Relaxed surfaces of BNC14Si16 (Pmm2)

Miller indices refer to the conventional cell with roughly a = 6.2 Å, b = 12.3 Å, c = 4.4 Å. A slab's termination, or an adsorbate's site, needn't be the most stable one. Unless it was free, the lattice is the bulk crystal's, which may come from another functional.

A (010) slab (1 B, 14 C, 1 N and 16 Si atoms), relaxed in r2SCAN with the first 16 atoms held:
32
Lattice="4.368 0 0 0 6.1735 0 0 0 24.5109" pbc="T T F"
C 0.005 3.087 9.946
C 4.367 0 9.971
Si 1.09 1.545 9.953
Si 1.09 4.628 9.953
Si 3.28 0 11.498
C 2.184 1.543 11.493
Si 3.27 3.087 11.492
C 2.184 4.631 11.493
C 0 0 13.033
Si 1.091 1.541 13.033
C 0.001 3.087 13.033
Si 1.091 4.632 13.033
Si 3.28 0 14.568
C 2.184 1.543 14.574
Si 3.27 3.087 14.575
C 2.184 4.631 14.574
B 4.314 0 6.619
Si 0.907 1.535 7.092
N 0.108 3.087 7.072
Si 0.907 4.638 7.092
Si 3.291 0 8.314
C 2.219 1.567 8.393
Si 3.29 3.087 8.42
C 2.219 4.606 8.393
C 0.038 0 16.132
C 0.037 3.087 16.132
Si 1.104 1.543 16.169
Si 1.104 4.63 16.169
Si 3.074 0 17.409
Si 3.074 3.087 17.411
C 2.231 1.543 17.636
C 2.231 4.63 17.636

A (100) slab (2 B, 28 C, 2 N and 32 Si atoms), relaxed in r2SCAN with the first 32 atoms held:
64
Lattice="4.368 0 0 0 12.3468 0 0 0 24.5652" pbc="T T F"
B 4.359 0 9.947
Si 3.261 1.564 9.947
C 4.367 3.111 9.947
Si 3.28 4.638 9.947
C 0 6.173 9.947
Si 3.28 7.708 9.947
C 4.367 9.236 9.947
Si 3.261 10.783 9.947
Si 1.119 0 11.482
C 2.186 1.556 11.532
Si 1.09 3.093 11.492
C 2.184 4.633 11.49
Si 1.091 6.173 11.488
C 2.184 7.714 11.49
Si 1.09 9.254 11.492
C 2.186 10.791 11.532
N 0.007 0 13.033
Si 3.282 1.567 13.033
C 0.005 3.086 13.033
Si 3.27 4.632 13.033
C 0.001 6.173 13.033
Si 3.27 7.715 13.033
C 0.005 9.261 13.033
Si 3.282 10.779 13.033
C 2.186 1.556 14.535
C 2.186 10.791 14.535
Si 1.119 0 14.585
Si 1.09 3.093 14.575
C 2.184 4.633 14.577
Si 1.091 6.173 14.579
C 2.184 7.714 14.577
Si 1.09 9.254 14.575
C 4.337 3.067 6.846
C 4.337 9.28 6.846
C 4.324 6.173 6.87
N 4.273 0 6.965
Si 3.499 1.548 7.128
Si 3.478 4.624 7.091
Si 3.478 7.723 7.091
Si 3.499 10.799 7.128
C 2.135 1.548 8.322
Si 1.074 3.095 8.346
Si 1.074 9.252 8.346
C 2.135 10.799 8.322
Si 1.104 0 8.398
C 2.153 4.627 8.377
Si 1.078 6.173 8.35
C 2.153 7.72 8.377
C 4.335 3.119 16.123
C 4.332 6.173 16.132
C 4.335 9.228 16.123
B 4.33 0 16.165
Si 3.253 1.582 16.19
Si 3.268 4.641 16.173
Si 3.268 7.706 16.173
Si 3.253 10.764 16.19
Si 1.28 3.1 17.428
Si 1.297 6.173 17.411
Si 1.28 9.247 17.428
Si 1.348 0 17.501
C 2.143 4.637 17.636
C 2.143 7.71 17.636
C 2.149 1.586 17.699
C 2.149 10.76 17.699

A (041) slab (5 B, 70 C, 5 N and 80 Si atoms), relaxed in r2SCAN with the first 64 atoms held:
160
Lattice="6.1735 0 0 0 21.3942 0 0 0 24.4772" pbc="T T F"
Si 1.545 0.883 10.026
Si 4.628 0.883 10.026
Si 3.087 3.54 10.016
Si 0 3.559 10.006
Si 1.535 6.211 10.047
Si 4.638 6.211 10.047
Si 0 8.932 10.04
Si 1.545 11.587 10.036
Si 4.628 11.587 10.036
Si 0 14.258 10.041
Si 3.087 14.263 10.029
Si 1.541 16.932 10.031
Si 4.632 16.932 10.031
Si 0 19.597 10.027
Si 3.087 19.609 10.026
Si 3.087 8.917 10.055
C 1.585 0.875 11.913
C 4.588 0.875 11.913
B 0 3.566 11.917
N 3.087 3.552 11.926
C 1.585 6.238 11.934
C 4.588 6.238 11.934
C 0 8.922 11.941
C 3.087 8.902 11.924
C 1.543 11.583 11.925
C 4.631 11.583 11.925
C 0 14.256 11.922
C 3.087 14.255 11.923
C 1.543 16.928 11.92
C 4.631 16.928 11.92
C 0 19.591 11.902
C 3.087 19.6 11.926
Si 0 16.03 12.548
Si 3.087 16.042 12.547
Si 1.545 18.71 12.546
Si 4.628 18.71 12.546
Si 0 21.386 12.527
Si 3.087 21.367 12.536
Si 1.535 2.644 12.568
Si 4.638 2.644 12.568
Si 3.087 5.349 12.576
Si 0 5.365 12.561
Si 1.545 8.02 12.557
Si 4.628 8.02 12.557
Si 0 10.691 12.561
Si 3.087 10.695 12.55
Si 1.541 13.365 12.552
Si 4.632 13.365 12.552
B 0 -0.002 14.438
C 3.087 5.335 14.445
C 1.543 8.015 14.446
C 4.631 8.015 14.446
C 0 10.689 14.443
C 3.087 10.688 14.443
C 1.543 13.361 14.441
C 4.631 13.361 14.441
C 0 16.024 14.422
C 3.087 16.033 14.447
C 1.585 18.702 14.434
C 4.588 18.702 14.434
N 3.087 21.379 14.447
C 1.585 2.671 14.454
C 4.588 2.671 14.454
C 0 5.355 14.462
C 1.533 3.325 6.707
C 4.64 3.325 6.707
C 1.542 19.495 6.743
C 4.631 19.495 6.743
Si 3.087 7.703 6.781
C 1.55 8.627 6.79
C 4.624 8.627 6.79
Si 0 13.267 6.782
Si 0 2.473 6.907
Si 3.087 2.495 6.873
C 1.62 14.071 6.889
C 4.553 14.071 6.889
Si 0 18.614 6.937
Si 3.087 18.625 6.924
N 3.087 11.188 7.047
C 3.087 5.933 7.146
Si 0 7.764 7.082
Si 1.605 10.312 7.539
Si 4.568 10.312 7.539
Si 3.087 12.935 7.451
Si 1.553 4.961 7.561
Si 4.62 4.961 7.561
C 0 6.034 7.588
C 0 0.825 7.73
C 3.087 0.85 7.722
B 0 11.589 7.74
Si 1.568 15.74 7.692
Si 4.606 15.74 7.692
C 0 16.908 7.683
C 3.087 16.956 7.742
Si 1.543 21.076 7.687
Si 4.631 21.076 7.687
B 0 7.01 9.17
C 0 1.639 9.293
C 3.087 1.645 9.331
C 0 17.712 9.302
C 3.087 17.723 9.334
C 1.595 4.454 9.439
C 4.579 4.454 9.439
C 0 12.383 9.369
C 3.087 12.561 9.4
C 1.587 9.825 9.451
C 4.586 9.825 9.451
C 1.543 15.185 9.495
C 4.631 15.185 9.495
C 1.543 20.509 9.491
C 4.63 20.509 9.491
N 3.087 7.114 9.7
Si 0 1.808 15.011
Si 3.087 7.133 15.04
Si 1.544 9.797 15.042
Si 4.629 9.797 15.042
Si 1.546 15.131 15.023
Si 4.628 15.131 15.023
Si 3.087 17.803 14.999
Si 3.087 1.787 15.103
Si 1.547 4.462 15.077
Si 4.627 4.462 15.077
Si 0 7.125 15.088
Si 0 12.478 15.089
Si 3.087 12.467 15.071
Si 0 17.828 15.126
Si 1.548 20.471 15.073
Si 4.626 20.471 15.073
N 3.087 17.823 16.756
C 3.087 1.775 17.016
C 1.561 4.426 16.987
C 4.613 4.426 16.987
C 3.087 7.098 16.952
C 1.537 9.786 16.997
C 4.637 9.786 16.997
C 3.087 12.378 17.009
C 0 12.456 17.025
C 1.582 15.125 16.98
C 4.592 15.125 16.98
C 1.597 20.456 17.008
C 4.577 20.456 17.008
C 0 1.777 17.068
C 0 7.073 17.076
Si 3.087 8.872 17.209
Si 3.087 14.136 17.172
Si 0 14.24 17.236
Si 1.564 0.856 17.293
Si 4.61 0.856 17.293
Si 0 3.589 17.252
Si 0 8.86 17.261
Si 0 19.601 17.346
B 0 17.711 17.369
Si 1.59 6.183 17.7
Si 4.583 6.183 17.7
Si 1.82 16.866 17.728
Si 4.353 16.866 17.728
Si 1.535 11.549 17.82
Si 4.638 11.549 17.82
Si 3.087 3.576 17.878
Si 3.087 19.485 17.853

A (121) slab (4 B, 56 C, 4 N and 64 Si atoms), relaxed in r2SCAN with the first 64 atoms held:
128
Lattice="7.5625 0 0 -2.5167 14.2584 0 0 0 24.5689" pbc="T T F"
C -0.04 5.343 9.948
Si 0.622 1.769 9.972
C 2.515 1.775 9.972
Si 3.148 3.555 9.97
C 5.034 3.559 9.977
Si 5.664 5.319 9.966
Si 0.617 7.111 9.997
B 2.522 7.128 9.967
Si 3.156 8.931 9.973
C 5.071 8.905 10.002
C -0.006 10.686 9.976
Si 5.671 10.695 9.976
Si 0.631 12.476 9.97
C 2.519 12.474 9.975
Si 3.152 14.254 9.974
C 5.04 14.254 9.973
Si 3.148 0.887 11.512
C 5.035 0.883 11.516
C -0.006 2.648 11.504
Si 5.665 2.664 11.512
Si 0.633 4.439 11.496
C 2.548 4.427 11.533
Si 3.123 6.224 11.532
N 5.032 6.23 11.522
C -0.04 8.037 11.504
Si 5.664 8.034 11.534
Si 0.626 9.804 11.518
C 2.517 9.819 11.528
Si 3.145 11.586 11.524
C 5.037 11.583 11.518
Si -1.895 13.363 11.515
C -0.004 13.362 11.518
C 5 3.559 13.035
Si 0.625 1.771 13.058
C 2.511 1.776 13.065
Si 3.141 3.536 13.053
B -0.001 5.345 13.055
Si 5.656 5.328 13.084
Si 0.633 7.148 13.061
C 2.548 7.122 13.09
Si 3.148 8.911 13.064
C 5.034 8.903 13.064
C -0.004 10.691 13.063
Si 5.671 10.692 13.058
Si 0.629 12.47 13.061
C 2.517 12.471 13.061
Si 3.145 14.244 13.059
C 5.037 14.25 13.059
Si 3.142 0.881 14.6
C 5.034 0.864 14.592
C 0.025 2.644 14.621
Si 5.673 2.655 14.584
Si 0.601 4.441 14.62
N 2.509 4.447 14.61
Si 3.141 6.25 14.621
C 5 6.254 14.592
C -0.006 8.036 14.616
Si 5.665 8.021 14.606
Si 0.622 9.802 14.612
C 2.515 9.799 14.606
Si 3.145 11.58 14.603
C 5.036 11.578 14.605
Si -1.892 13.362 14.599
C -0.004 13.358 14.604
B 5.053 8.897 6.727
C 7.54 0.028 6.912
C 2.497 1.788 6.893
C 5.001 3.592 6.898
C -0.064 5.396 6.909
C 2.401 7.172 6.89
C 0.025 10.725 6.935
C 2.516 12.533 6.905
Si 0.752 1.603 7.134
Si 3.258 3.368 7.123
Si 5.763 5.178 7.123
Si 0.679 6.976 7.118
Si 3.204 8.736 7.09
Si -1.741 10.572 7.096
Si 0.783 12.312 7.145
Si 3.277 14.106 7.136
Si 3.14 0.893 8.374
C 5.017 0.926 8.419
C -0.024 2.7 8.403
Si 5.663 2.686 8.366
Si 0.61 4.467 8.363
C 2.49 4.458 8.391
Si 3.123 6.232 8.357
C 5.026 6.25 8.429
Si 5.642 8.029 8.368
Si 0.632 9.823 8.396
C 2.496 9.841 8.406
Si 3.148 11.597 8.367
C 5.028 11.602 8.422
Si -1.897 13.369 8.382
C -0.02 13.39 8.414
N -0.036 8.048 8.451
Si 0.623 1.743 16.148
C 7.535 0.014 16.181
C 2.471 1.791 16.178
B 5.003 3.624 16.189
C -0.026 5.386 16.191
Si 5.649 5.417 16.212
C 2.486 7.128 16.177
Si 0.613 7.152 16.21
Si 3.138 8.911 16.195
C 5.013 8.94 16.156
C -0.026 10.728 16.172
Si 5.661 10.7 16.195
Si 0.624 12.481 16.198
C 2.499 12.491 16.163
Si 3.144 14.245 16.189
Si 3.107 3.546 16.257
Si 0.698 4.28 17.426
Si 0.74 9.636 17.446
Si 3.268 11.403 17.443
Si -1.764 13.176 17.45
Si 3.304 0.711 17.455
Si 5.784 2.488 17.462
N -0.028 2.702 17.529
Si 3.253 6.048 17.467
Si 5.766 7.881 17.464
C 5.069 0.883 17.698
C 2.42 4.469 17.696
C 4.986 6.313 17.721
C -0.042 8.062 17.68
C 2.491 9.824 17.669
C 5.016 11.607 17.677
C -0.016 13.407 17.675

A (100) slab (4 B, 56 C, 4 N and 64 Si atoms), relaxed in r2SCAN:
128
Lattice="4.368 0 0 0 24.6937 0 0 0 26.0669" pbc="T T F"
C 4.319 6.077 6.947
C 4.252 2.898 7.004
C 4.349 9.238 6.95
Si 3.513 7.654 7.145
Si 3.292 1.341 7.185
Si 3.47 4.503 7.179
Si 3.684 10.872 7.21
B 3.616 24.065 7.578
Si 1.046 12.286 8.331
C 2.038 13.83 8.314
C 2.125 17.03 8.313
C 2.149 20.192 8.349
Si 1.09 6.124 8.407
C 2.183 7.673 8.43
Si 1.157 9.23 8.366
C 2.221 10.82 8.395
Si 1.313 21.797 8.428
C 2.4 23.395 8.45
Si 1.025 3.036 8.464
C 2.133 4.571 8.469
Si 1.291 15.457 8.495
Si 1.321 18.615 8.543
C 2.052 1.499 8.594
Si 0.983 24.643 8.555
Si 3.216 13.885 9.751
C 4.307 15.431 9.763
Si 3.268 17.022 9.765
C 4.348 18.587 9.821
Si 3.308 20.172 9.797
C 0.039 9.257 9.948
Si 3.297 10.767 9.949
N 4.333 12.326 9.872
C 0.069 21.735 9.896
Si 3.255 4.619 10.047
C 0.011 6.154 10.013
Si 3.296 7.697 10
Si 3.329 23.22 10.049
Si 3.231 1.578 10.092
C 4.342 3.076 10.065
N 0.002 0.048 10.154
C 2.176 13.917 11.314
C 2.173 10.792 11.412
Si 1.112 12.367 11.402
Si 1.08 15.461 11.355
C 2.187 17.009 11.363
Si 1.109 18.565 11.402
C 2.223 20.111 11.415
C 2.194 7.719 11.535
Si 1.096 9.253 11.5
Si 1.119 21.634 11.477
C 2.191 23.176 11.513
Si 1.124 0.037 11.641
C 2.17 1.589 11.602
Si 1.064 3.108 11.61
C 2.172 4.642 11.592
Si 1.088 6.179 11.565
B 4.346 12.368 12.915
Si 3.252 13.938 12.893
C 4.354 15.483 12.895
Si 3.268 17.009 12.916
C 0.005 18.543 12.942
C 0.008 9.254 13.049
Si 3.269 10.798 12.984
Si 3.288 20.077 12.973
C 0.008 21.601 13.018
C 0.005 6.196 13.125
Si 3.288 7.73 13.094
Si 3.269 23.144 13.083
B 4.346 0.022 13.152
Si 3.252 1.591 13.174
C 4.354 3.136 13.172
Si 3.268 4.662 13.151
Si 1.124 12.384 14.426
C 2.17 13.936 14.465
Si 1.064 15.455 14.457
C 2.172 16.989 14.474
Si 1.088 18.526 14.502
C 2.194 20.065 14.532
Si 1.119 9.287 14.59
C 2.191 10.829 14.554
Si 1.096 21.6 14.567
Si 1.112 0.02 14.665
Si 1.08 3.114 14.712
C 2.187 4.662 14.704
Si 1.109 6.218 14.665
C 2.223 7.764 14.652
C 2.173 23.139 14.655
C 2.176 1.571 14.753
N 0.002 12.395 15.913
Si 3.329 10.873 16.017
Si 3.231 13.925 15.975
C 4.342 15.423 16.002
Si 3.255 16.966 16.02
C 0.011 18.501 16.054
Si 3.296 20.044 16.067
C 0.039 21.604 16.119
Si 3.297 23.113 16.118
C 4.348 6.24 16.246
C 0.069 9.389 16.171
N 4.333 24.672 16.195
Si 3.216 1.538 16.316
C 4.307 3.084 16.304
Si 3.268 4.676 16.302
Si 3.308 7.825 16.269
Si 1.321 6.269 17.524
Si 0.983 12.296 17.512
C 2.052 13.846 17.473
Si 1.291 3.11 17.572
Si 1.313 9.45 17.639
C 2.4 11.048 17.617
Si 1.025 15.383 17.603
C 2.133 16.917 17.598
C 2.183 20.02 17.637
C 2.149 7.845 17.718
Si 1.09 18.471 17.659
Si 1.157 21.577 17.701
C 2.221 23.167 17.672
Si 1.046 24.632 17.736
C 2.038 1.483 17.753
C 2.125 4.683 17.754
B 3.616 11.718 18.489
Si 3.292 13.687 18.882
Si 3.47 16.85 18.888
Si 3.513 20.001 18.922
Si 3.684 23.218 18.857
C 4.252 15.245 19.063
C 4.319 18.424 19.12
C 4.349 21.585 19.117
